Relaxed surfaces of La4O3N (Pm-3m)

Miller indices refer to the conventional cell with roughly a = 5.2 Å. A slab's termination, or an adsorbate's site, needn't be the most stable one. Unless it was free, the lattice is the bulk crystal's, which may come from another functional.

A (100) slab (12 La, 3 N and 9 O atoms), relaxed in r2SCAN with the first 8 atoms held:
24
Lattice="5.1838 0 0 0 5.1838 0 0 0 28.5995" pbc="T T F"
O 0 0 13.004
La 2.592 0 13.004
La 0 2.592 13.004
N 2.592 2.592 13.004
La 0 0 15.596
O 2.592 0 15.596
O 0 2.592 15.596
La 2.592 2.592 15.596
La 2.592 0 7.839
La 0 2.592 7.839
O 0 0 7.878
N 2.592 2.592 7.947
O 2.592 0 10.321
O 0 2.592 10.321
La 0 0 10.431
La 2.592 2.592 10.443
O 0 0 18.223
La 2.592 0 18.165
La 0 2.592 18.165
N 2.592 2.592 18.326
La 0 0 20.681
O 2.592 0 20.71
O 0 2.592 20.71
La 2.592 2.592 20.7

A (310) slab (28 La, 7 N and 21 O atoms), relaxed in r2SCAN with the first 20 atoms held:
56
Lattice="5.1838 0 0 0 16.3926 0 0 0 27.1148" pbc="T T F"
La 0 4.918 11.918
N 2.592 4.918 11.918
La 0 13.114 11.918
O 2.592 13.114 11.918
O 0 2.459 12.738
La 2.592 2.459 12.738
O 0 10.655 12.738
La 2.592 10.655 12.738
La 0 0 13.557
N 2.592 0 13.557
La 0 8.196 13.557
O 2.592 8.196 13.557
O 0 5.737 14.377
La 2.592 5.737 14.377
O 0 13.934 14.377
La 2.592 13.934 14.377
La 0 3.279 15.197
O 2.592 3.279 15.197
La 0 11.475 15.197
N 2.592 11.475 15.197
La 2.592 0.624 7.83
O 0 0.512 8.101
La 0 6.409 8.619
La 0 14.654 8.663
N 2.592 14.961 8.663
O 2.592 6.328 8.855
O 0 4.298 9.52
La 2.592 12.245 9.513
O 0 12.27 9.526
La 2.592 4.102 9.596
O 2.592 1.548 10.106
La 0 1.664 10.261
La 0 9.93 10.263
N 2.592 10.033 10.381
O 0 7.346 10.851
La 2.592 7.453 11.036
O 0 15.552 11.003
La 2.592 15.57 11.153
La 2.592 9.032 15.952
La 2.592 0.715 16.104
O 0 9.003 16.09
O 0 0.849 16.249
La 0 14.622 16.792
O 2.592 14.639 16.767
La 0 6.552 16.877
N 2.592 6.705 17.186
La 2.592 12.297 17.52
O 0 3.844 17.563
La 2.592 4.077 17.626
O 0 12.335 17.606
N 2.592 1.873 18.214
O 2.592 9.769 18.405
La 0 9.99 18.377
La 0 1.745 18.552
O 0 7.763 19.01
La 2.592 7.567 19.281

A (110) slab (12 La, 3 N and 9 O atoms), relaxed in r2SCAN:
24
Lattice="5.1838 0 0 0 7.331 0 0 0 26.6365" pbc="T T F"
La 2.592 5.493 7.952
O 0 5.477 8.202
La 0 0 9.636
N 2.592 6.993 9.574
O 2.592 3.884 9.683
La 0 3.711 9.756
O 0 1.812 11.417
O 0 5.564 11.389
La 2.592 1.872 11.47
La 2.592 5.504 11.594
La 0 0.031 13.318
O 2.592 0.108 13.318
N 2.592 3.564 13.318
La 0 3.663 13.318
La 2.592 5.504 15.043
O 0 1.812 15.219
La 2.592 1.872 15.167
O 0 5.564 15.248
La 0 3.711 16.881
La 0 0 17.001
O 2.592 3.884 16.954
N 2.592 6.993 17.062
O 0 5.477 18.434
La 2.592 5.493 18.685

A (210) slab (20 La, 5 N and 15 O atoms), relaxed in r2SCAN with the first 16 atoms held:
40
Lattice="5.1838 0 0 0 11.5913 0 0 0 26.0722" pbc="T T F"
La 0 2.318 11.297
O 2.592 2.318 11.297
O 0 8.114 11.297
La 2.592 8.114 11.297
O 0 0 12.457
La 2.592 0 12.457
La 0 5.796 12.457
N 2.592 5.796 12.457
O 0 3.477 13.616
La 2.592 3.477 13.616
La 0 9.273 13.616
O 2.592 9.273 13.616
La 0 1.159 14.775
N 2.592 1.159 14.775
O 0 6.955 14.775
La 2.592 6.955 14.775
La 0 3.327 7.739
La 2.592 9.133 7.809
N 2.592 3.274 8.111
O 0 9.032 8.119
La 2.592 1.179 9.014
O 0 1.39 9.036
O 2.592 7.13 9.031
La 0 6.941 9.07
N 2.592 10.259 9.793
O 0 4.507 9.919
La 2.592 4.673 10.077
La 0 10.455 10.099
La 0 4.598 15.943
La 2.592 10.425 15.958
O 2.592 4.743 16.119
O 0 10.55 16.156
La 2.592 2.3 16.95
O 0 2.142 17.058
N 2.592 7.823 17.096
La 0 8.12 17.068
O 0 5.97 17.937
O 2.592 0.213 18.006
La 0 0.179 18.261
La 2.592 5.968 18.267
